Relaxed surfaces of BeGe3Hf2Se (P4/nmm)

Miller indices refer to the conventional cell with roughly a = 3.7 Å, c = 17.3 Å. A slab's termination, or an adsorbate's site, needn't be the most stable one. Unless it was free, the lattice is the bulk crystal's, which may come from another functional.

A (001) slab (2 Be, 6 Ge, 4 Hf and 2 Se atoms), relaxed in r2SCAN:
14
Lattice="3.7114 0 0 0 3.7114 0 0 0 30.1613" pbc="T T F"
Se 2.784 2.784 7.376
Hf 0.928 0.928 8.479
Ge 2.784 0.928 10.599
Ge 0.928 2.784 10.599
Hf 2.784 2.784 12.766
Ge 0.928 0.928 13.613
Be 2.784 0.928 15.081
Be 0.928 2.784 15.081
Ge 2.784 2.784 16.549
Hf 0.928 0.928 17.396
Ge 2.784 0.928 19.562
Ge 0.928 2.784 19.562
Hf 2.784 2.784 21.682
Se 0.928 0.928 22.785

A (113) slab (10 Be, 30 Ge, 20 Hf and 10 Se atoms), relaxed in r2SCAN:
70
Lattice="5.2487 0 0 2.6244 18.8656 0 0 0 26.179" pbc="T T F"
Ge 5.249 18.461 7.623
Ge 1.316 2.905 7.71
Ge 3.933 2.905 7.71
Se 2.624 6.249 7.763
Hf 5.249 5.372 7.901
Hf 5.249 0.305 8.2
Be 3.969 16.672 8.412
Be 6.528 16.672 8.412
Se 5.249 8.125 8.632
Ge 5.249 14.721 8.557
Ge 3.927 11.508 8.662
Ge 6.57 11.508 8.662
Hf 2.624 14.026 8.76
Hf 2.624 8.925 9.17
Hf 2.624 4.338 9.935
Ge 1.307 1.861 10.147
Ge 3.942 1.861 10.147
Ge 2.624 17.315 10.163
Se 5.249 5.219 10.438
Hf 5.249 18.188 10.506
Be 4.086 15.552 10.64
Be 6.412 15.552 10.64
Hf 5.249 12.978 10.899
Se 2.624 7.034 11.091
Ge 3.937 10.465 11.123
Ge 6.56 10.465 11.123
Ge 2.624 13.783 11.335
Hf 5.249 7.924 11.471
Hf 5.249 3.243 12.326
Ge 5.249 16.38 12.522
Ge 1.312 0.75 12.61
Ge 3.937 0.75 12.61
Se 2.624 4.146 12.677
Hf 2.624 17.097 12.916
Be 4.004 14.485 13.089
Be 6.493 14.485 13.089
Hf 2.624 11.872 13.263
Se 5.249 5.958 13.501
Ge 1.312 9.354 13.569
Ge 3.937 9.354 13.569
Ge 5.249 12.59 13.657
Hf 2.624 6.86 13.853
Hf 2.624 2.18 14.708
Ge 2.624 15.186 14.843
Se 5.249 3.07 15.088
Ge 3.937 18.504 15.056
Ge 6.56 18.504 15.056
Hf 5.249 15.992 15.28
Be 4.086 13.417 15.539
Be 6.412 13.417 15.539
Se 2.624 4.885 15.741
Hf 5.249 10.782 15.673
Ge 1.318 8.243 16.032
Ge 3.931 8.243 16.032
Ge 2.624 11.655 16.016
Hf 5.249 5.766 16.244
Hf 5.249 1.179 17.009
Hf 2.624 14.943 17.419
Se 2.624 1.979 17.547
Ge 3.927 17.461 17.517
Ge 6.57 17.461 17.517
Ge 5.249 14.248 17.622
Be 3.969 12.298 17.767
Be 6.528 12.298 17.767
Hf 2.624 9.799 17.979
Hf 2.624 4.732 18.278
Se 5.249 3.854 18.416
Ge 1.308 7.199 18.469
Ge 3.94 7.199 18.469
Ge 5.249 10.508 18.556

A (102) slab (6 Be, 18 Ge, 12 Hf and 6 Se atoms), relaxed in r2SCAN:
42
Lattice="3.7114 0 0 0 18.6821 0 0 0 24.6758" pbc="T T F"
Ge 2.784 13.683 7.592
Se 2.784 4.464 7.674
Ge 2.784 9.583 7.827
Ge 2.784 0.667 7.925
Be 0.928 14.607 8.297
Hf 0.928 11.818 8.848
Hf 0.928 2.882 8.962
Hf 2.784 6.945 9.044
Hf 2.784 16.617 8.99
Ge 0.928 9.039 9.51
Ge 0.928 0.078 9.586
Be 2.784 13.898 9.913
Se 0.928 5.422 10.308
Ge 0.928 15.343 10.49
Ge 2.784 11.776 10.852
Se 2.784 2.903 11.044
Ge 2.784 8.284 11.463
Be 0.928 13.165 11.472
Ge 2.784 17.976 11.496
Hf 0.928 10.287 12.24
Hf 0.928 1.281 12.315
Hf 2.784 5.604 12.361
Hf 2.784 15.28 12.436
Ge 0.928 7.591 13.18
Be 2.784 12.402 13.204
Ge 0.928 17.283 13.213
Se 0.928 3.982 13.632
Ge 0.928 13.791 13.824
Ge 2.784 10.224 14.186
Se 2.784 1.463 14.368
Be 0.928 11.669 14.763
Ge 2.784 6.807 15.09
Ge 2.784 16.529 15.166
Hf 0.928 18.622 15.632
Hf 2.784 4.003 15.714
Hf 0.928 8.95 15.686
Hf 2.784 13.749 15.828
Be 2.784 10.96 16.379
Ge 0.928 6.218 16.751
Ge 0.928 15.984 16.848
Se 0.928 2.421 17.002
Ge 0.928 11.884 17.084

A (112) slab (10 Be, 30 Ge, 20 Hf and 10 Se atoms), relaxed in r2SCAN with the first 23 atoms held:
70
Lattice="5.2487 0 0 0 17.9297 0 0 0 26.9683" pbc="T T F"
Hf 0 17.449 11.361
Be 1.312 14.857 11.94
Be 3.937 14.857 11.94
Hf 0 12.264 12.519
Hf 2.624 3.63 12.62
Ge 2.624 13.075 12.767
Se 0 4.56 12.905
Ge 1.312 9.816 13.142
Ge 3.937 9.816 13.142
Ge 1.312 1.199 13.248
Ge 3.937 1.199 13.248
Se 2.624 6.456 13.485
Ge 0 15.87 13.623
Hf 0 7.386 13.77
Hf 2.624 16.681 13.871
Be 1.312 14.088 14.449
Be 3.937 14.088 14.449
Hf 2.624 11.496 15.028
Hf 0 2.861 15.129
Ge 0 12.307 15.276
Se 2.624 3.791 15.414
Ge 1.312 9.048 15.651
Ge 3.937 9.048 15.651
Ge 2.624 14.595 7.604
Se 0 6.039 7.75
Hf 0 13.867 7.766
Hf 2.624 5.18 7.992
Ge 1.311 11.358 7.975
Ge 3.938 11.358 7.975
Ge 1.311 2.707 8.096
Ge 3.937 2.707 8.096
Se 2.624 8.002 8.375
Ge 0 17.292 8.366
Hf 0 8.858 8.814
Hf 2.624 0.188 8.905
Be 1.335 15.621 9.399
Be 3.914 15.621 9.399
Hf 0 4.42 10.137
Hf 2.624 13.07 10.062
Ge 0 13.843 10.325
Se 2.624 5.341 10.524
Ge 1.318 10.61 10.547
Ge 3.931 10.61 10.547
Ge 1.313 1.971 10.642
Ge 3.936 1.971 10.642
Se 0 7.222 10.972
Ge 2.624 16.61 11.114
Hf 2.624 8.145 11.218
Ge 1.313 0.416 15.831
Ge 3.935 0.416 15.831
Se 0 5.672 15.861
Ge 2.624 15.091 16.082
Hf 2.624 6.607 16.224
Hf 0 15.916 16.348
Be 1.206 13.409 16.932
Be 4.043 13.409 16.932
Hf 0 10.794 17.468
Hf 2.624 2.198 17.564
Se 0 3.038 17.993
Ge 2.624 11.65 17.977
Ge 1.32 8.324 18.221
Ge 3.929 8.324 18.221
Hf 0 5.863 18.393
Ge 1.316 17.63 18.419
Ge 3.933 17.63 18.419
Se 2.624 5.002 18.64
Hf 2.624 15.127 18.673
Be 1.058 12.73 19.078
Be 4.19 12.73 19.078
Ge 0 14.739 19.157

A (223) slab (16 Be, 48 Ge, 32 Hf and 16 Se atoms), relaxed in r2SCAN with the first 43 atoms held:
112
Lattice="5.2487 0 0 2.6244 35.1807 0 0 0 25.0313" pbc="T T F"
Hf 2.624 18.666 10.575
Hf 2.624 31.462 10.82
Se 2.624 8.44 10.919
Ge 5.249 32.288 11.01
Ge 1.312 3.18 11.058
Ge 3.937 3.18 11.058
Hf 5.249 9.388 11.137
Be 1.312 16.122 11.337
Be 3.937 16.122 11.337
Hf 5.249 22.856 11.537
Ge 3.937 29.064 11.616
Ge 6.561 29.064 11.616
Ge 2.624 35.137 11.664
Se 2.624 23.804 11.754
Hf 2.624 0.782 11.853
Hf 2.624 13.578 12.099
Se 5.249 25.737 12.198
Ge 5.249 14.404 12.289
Ge 3.937 20.477 12.337
Ge 6.561 20.477 12.337
Hf 2.624 26.685 12.416
Be 3.937 33.419 12.616
Be 6.561 33.419 12.616
Hf 5.249 4.972 12.816
Ge 1.312 11.18 12.895
Ge 3.937 11.18 12.895
Ge 2.624 17.253 12.943
Se 2.624 5.92 13.033
Hf 5.249 18.079 13.132
Hf 5.249 30.875 13.378
Se 5.249 7.853 13.477
Ge 1.312 2.593 13.615
Ge 3.937 2.593 13.615
Ge 2.624 31.701 13.568
Hf 2.624 8.801 13.695
Be 1.312 15.535 13.895
Be 3.937 15.535 13.895
Hf 2.624 22.269 14.094
Ge 3.937 28.477 14.174
Ge 6.561 28.477 14.174
Ge 5.249 34.549 14.222
Se 5.249 23.217 14.312
Hf 5.249 0.195 14.411
Ge 2.624 18.435 7.674
Se 2.624 7.01 7.786
Ge 1.303 12.388 7.822
Ge 3.946 12.388 7.822
Ge 2.624 32.418 7.902
Be 3.675 34.434 7.897
Be 6.822 34.434 7.897
Hf 5.249 6.184 8.107
Hf 5.249 19.088 8.203
Se 5.249 9.024 8.29
Hf 5.249 32.081 8.447
Ge 1.31 3.727 8.453
Ge 3.939 3.727 8.453
Hf 2.624 9.903 8.683
Be 1.382 16.801 8.81
Be 3.866 16.801 8.81
Ge 2.624 0.421 8.904
Se 5.249 24.358 9.005
Ge 3.941 29.608 8.951
Ge 6.556 29.608 8.951
Hf 2.624 23.507 9.264
Hf 5.249 1.312 9.355
Ge 2.624 14.973 9.424
Se 2.624 26.341 9.547
Hf 5.249 14.224 9.605
Ge 3.939 21.1 9.618
Ge 6.558 21.1 9.618
Hf 5.249 27.181 9.948
Be 3.855 33.941 10.101
Be 6.642 33.941 10.101
Hf 2.624 5.583 10.298
Ge 1.314 11.783 10.319
Ge 3.935 11.783 10.319
Ge 5.249 17.768 10.427
Se 5.249 6.541 10.62
Hf 5.249 12.998 14.608
Se 2.624 25.114 14.61
Ge 2.624 13.889 14.8
Ge 3.938 19.873 14.911
Ge 6.559 19.873 14.911
Hf 5.249 26.071 14.939
Be 3.908 32.832 15.218
Be 6.59 32.832 15.218
Hf 2.624 4.449 15.291
Ge 1.314 10.559 15.605
Ge 3.935 10.559 15.605
Hf 2.624 17.434 15.623
Se 5.249 5.312 15.689
Ge 5.249 16.696 15.811
Hf 2.624 30.363 15.865
Hf 5.249 8.147 15.965
Se 2.624 7.298 16.219
Ge 1.317 2.027 16.267
Ge 3.932 2.027 16.267
Be 1.226 14.848 16.401
Be 4.022 14.848 16.401
Ge 5.249 31.225 16.364
Hf 5.249 21.747 16.548
Ge 3.927 27.928 16.799
Ge 6.57 27.928 16.799
Hf 5.249 34.706 16.753
Se 2.624 22.626 16.942
Hf 2.624 12.566 17.018
Ge 2.624 33.965 16.955
Hf 2.624 25.463 17.122
Ge 3.927 19.266 17.411
Ge 6.57 19.266 17.411
Se 5.249 24.645 17.444
Ge 5.249 13.208 17.533

A (223) slab (16 Be, 48 Ge, 32 Hf and 16 Se atoms), relaxed in r2SCAN with the first 46 atoms held:
112
Lattice="5.2487 0 0 2.6244 35.1807 0 0 0 25.748" pbc="T T F"
Se 2.624 8.44 10.919
Ge 5.249 32.288 11.01
Ge 1.312 3.18 11.058
Ge 3.937 3.18 11.058
Hf 5.249 9.388 11.137
Be 1.312 16.122 11.337
Be 3.937 16.122 11.337
Hf 5.249 22.856 11.537
Ge 3.937 29.064 11.616
Ge 6.561 29.064 11.616
Ge 2.624 35.137 11.664
Se 2.624 23.804 11.754
Hf 2.624 0.782 11.853
Hf 2.624 13.578 12.099
Se 5.249 25.737 12.198
Ge 5.249 14.404 12.289
Ge 3.937 20.477 12.337
Ge 6.561 20.477 12.337
Hf 2.624 26.685 12.416
Be 3.937 33.419 12.616
Be 6.561 33.419 12.616
Hf 5.249 4.972 12.816
Ge 1.312 11.18 12.895
Ge 3.937 11.18 12.895
Ge 2.624 17.253 12.943
Se 2.624 5.92 13.033
Hf 5.249 18.079 13.132
Hf 5.249 30.875 13.378
Se 5.249 7.853 13.477
Ge 1.312 2.593 13.615
Ge 3.937 2.593 13.615
Ge 2.624 31.701 13.568
Hf 2.624 8.801 13.695
Be 1.312 15.535 13.895
Be 3.937 15.535 13.895
Hf 2.624 22.269 14.094
Ge 3.937 28.477 14.174
Ge 6.561 28.477 14.174
Ge 5.249 34.549 14.222
Se 5.249 23.217 14.312
Hf 5.249 0.195 14.411
Hf 5.249 12.991 14.657
Ge 2.624 13.817 14.846
Se 2.624 25.149 14.756
Ge 3.937 19.889 14.894
Ge 6.561 19.889 14.894
Se 2.624 6.999 7.777
Ge 2.624 32.42 7.915
Be 3.675 34.437 7.896
Be 6.822 34.437 7.896
Hf 5.249 6.166 8.093
Se 5.249 9.102 8.216
Ge 1.31 3.726 8.434
Ge 3.938 3.726 8.434
Hf 5.249 32.073 8.45
Hf 2.624 9.76 8.802
Ge 2.624 0.419 8.906
Se 5.249 24.296 9.003
Ge 3.941 29.6 8.952
Ge 6.556 29.6 8.952
Be 1.539 16.653 9.13
Be 3.709 16.653 9.13
Ge 2.624 14.694 9.293
Hf 2.624 23.45 9.275
Hf 5.249 1.312 9.355
Se 2.624 26.318 9.553
Hf 5.249 14.225 9.714
Ge 3.935 21.01 9.702
Ge 6.562 21.01 9.702
Hf 5.249 27.169 9.947
Be 3.845 33.933 10.094
Be 6.652 33.933 10.094
Ge 1.307 11.781 10.171
Ge 3.942 11.781 10.171
Ge 5.249 17.86 10.163
Hf 2.624 5.565 10.297
Se 5.249 6.54 10.593
Hf 2.624 18.629 10.63
Hf 2.624 31.453 10.832
Hf 5.249 26.082 14.97
Be 3.906 32.834 15.214
Be 6.592 32.834 15.214
Hf 2.624 4.457 15.285
Ge 5.249 16.639 15.426
Ge 1.318 10.605 15.482
Ge 3.931 10.605 15.482
Se 5.249 5.32 15.681
Hf 2.624 17.459 15.654
Hf 2.624 30.368 15.87
Se 2.624 7.243 16.13
Hf 5.249 8.199 16.124
Ge 1.316 2.021 16.27
Ge 3.933 2.021 16.27
Ge 5.249 31.234 16.37
Be 1.328 14.932 16.482
Be 3.92 14.932 16.482
Hf 5.249 21.75 16.57
Ge 3.927 27.953 16.826
Ge 6.571 27.953 16.826
Hf 5.249 34.7 16.756
Se 2.624 22.625 16.962
Ge 2.624 33.963 16.956
Hf 2.624 12.519 17.179
Hf 2.624 25.499 17.232
Ge 3.939 19.316 17.525
Ge 6.558 19.316 17.525
Se 5.249 24.658 17.497
Ge 5.249 13.32 17.693
Ge 1.31 10.095 17.985
Ge 3.938 10.095 17.985
Hf 5.249 16.827 17.976
Ge 2.624 16.044 18.188
